Relaxed structures: Fddd Ag2SeO4(001) on P63/mmc MoSe2(0001)

1 cell of Ag2SeO4(001) on 3 of MoSe2(0001), with [1-10] along [1-100]; the film is strained by −3.8% and −4.4% in the plane and +4.3% along its normal. The learned potential PET-MAD placed the film on the substrate, for up to three pairs of terminations. DFT then relaxed up to 6 Å on each side of the interface, with the rest of the substrate held and the rest of the film rigid, and the same atoms of each slab alone.

The interface (14 Ag, 12 Mo, 28 O and 31 Se atoms), relaxed in r2SCAN+rVV10:
85
Lattice="0 5.733 0 -4.9649 -2.8665 0 0 0 61.44" pbc="T T F"
Se -4.96 0.955 6.675
Se -1.65 0.955 6.675
Se -3.305 3.822 6.675
Mo -4.962 -0.956 8.329
Mo -3.307 1.91 8.329
Mo -1.652 4.777 8.329
Se -4.963 0.954 9.978
Se -1.653 0.954 9.978
Se -3.308 3.821 9.978
Se -1.655 -0.956 13.263
Se -3.31 1.911 13.263
Se 0 1.911 13.263
Mo -3.31 -1.911 14.922
Mo -1.655 0.955 14.922
Mo 0 3.822 14.922
Se -1.655 -0.956 16.582
Se -3.31 1.911 16.582
Se 0 1.911 16.582
Se -3.31 -1.911 19.826
Se -1.655 0.955 19.826
Se 0 3.822 19.826
Mo -1.655 -0.956 21.485
Mo -3.31 1.911 21.485
Mo 0 1.911 21.485
Se -3.31 -1.911 23.145
Se -1.655 0.955 23.145
Se 0 3.822 23.145
Se -1.673 -0.949 26.425
Se -3.324 1.911 26.425
Se -0.017 1.913 26.427
Mo -3.324 -1.913 28.08
Mo -1.673 0.959 28.09
Mo -0.018 3.829 28.08
Se -1.68 -0.956 29.739
Se -3.334 1.909 29.747
Se -0.003 1.922 29.721
O -0.395 0.318 32.386
O -1.499 2.775 32.372
Se -0.941 1.554 33.327
Ag -2.582 -1.313 33.398
Ag -4.246 1.557 33.399
O -4.673 -0.714 34.282
O -2.163 0.967 34.301
O -4.665 2.081 35.794
O -2.198 3.918 35.795
Ag -4.28 -1.315 36.704
Ag -2.585 1.586 36.712
Se -0.949 4.434 36.758
O -1.378 -0.038 37.733
O -0.519 3.171 37.731
O -3.86 -1.471 39.16
O -3 1.737 39.164
Ag -1.798 0.053 40.137
Se -3.43 3.001 40.148
Ag -0.096 3.08 40.134
O -4.678 2.5 41.129
O -2.183 3.503 41.129
O -4.681 -0.365 42.506
O -2.183 0.634 42.506
Se -3.432 0.134 43.486
Ag -0.099 0.214 43.5
Ag -1.8 2.916 43.5
O -3.002 -1.129 44.472
O -3.86 1.396 44.474
O -0.517 0.303 45.905
O -1.378 2.829 45.901
Ag -2.579 -1.219 46.876
Ag -4.28 1.486 46.878
Se -0.948 1.567 46.89
O -4.665 -0.797 47.87
O -2.196 1.067 47.87
O -4.665 2.067 49.248
O -2.198 3.935 49.247
Se -0.949 4.433 50.208
Ag -4.203 -1.384 50.341
Ag -2.658 1.646 50.341
O -1.35 -0.018 51.177
O -0.548 3.148 51.172
O -3.63 -1.397 52.809
O -3.241 1.662 52.803
Ag -1.708 0.1 53.584
Ag -0.202 3.04 53.578
Se -3.437 2.997 53.795
O -4.772 2.758 54.728
O -2.104 3.228 54.732

The strained slab of Fddd Ag2SeO4(001) alone (14 Ag, 28 O and 7 Se atoms), relaxed in r2SCAN+rVV10:
49
Lattice="0 5.733 0 -4.9649 -2.8665 0 0 0 35.84" pbc="T T F"
O -0.387 0.324 6.706
O -1.537 2.763 6.7
Se -0.956 1.55 7.641
Ag -2.554 -1.367 7.86
Ag -4.306 1.605 7.861
O -4.697 -0.71 8.612
O -2.168 0.952 8.63
O -4.667 2.081 10.228
O -2.212 3.918 10.233
Ag -4.32 -1.294 11.068
Ag -2.562 1.566 11.08
Se -0.956 4.434 11.189
O -1.383 -0.036 12.157
O -0.525 3.172 12.155
O -3.865 -1.469 13.584
O -3.005 1.738 13.588
Ag -1.803 0.054 14.561
Se -3.435 3.002 14.573
Ag -0.101 3.082 14.559
O -4.683 2.502 15.553
O -2.188 3.504 15.553
O -4.686 -0.363 16.93
O -2.188 0.635 16.93
Se -3.437 0.135 17.91
Ag -0.104 0.215 17.924
Ag -1.805 2.918 17.924
O -3.007 -1.128 18.896
O -3.865 1.397 18.898
O -0.522 0.305 20.329
O -1.383 2.83 20.326
Ag -2.584 -1.218 21.3
Ag -4.285 1.488 21.303
Se -0.953 1.569 21.314
O -4.67 -0.795 22.295
O -2.201 1.069 22.295
O -4.67 2.069 23.672
O -2.203 3.936 23.671
Se -0.954 4.434 24.632
Ag -4.208 -1.382 24.765
Ag -2.663 1.647 24.765
O -1.355 -0.017 25.601
O -0.553 3.149 25.596
O -3.635 -1.395 27.234
O -3.247 1.664 27.227
Ag -1.713 0.101 28.008
Ag -0.207 3.042 28.002
Se -3.442 2.999 28.219
O -4.777 2.759 29.152
O -2.11 3.229 29.157
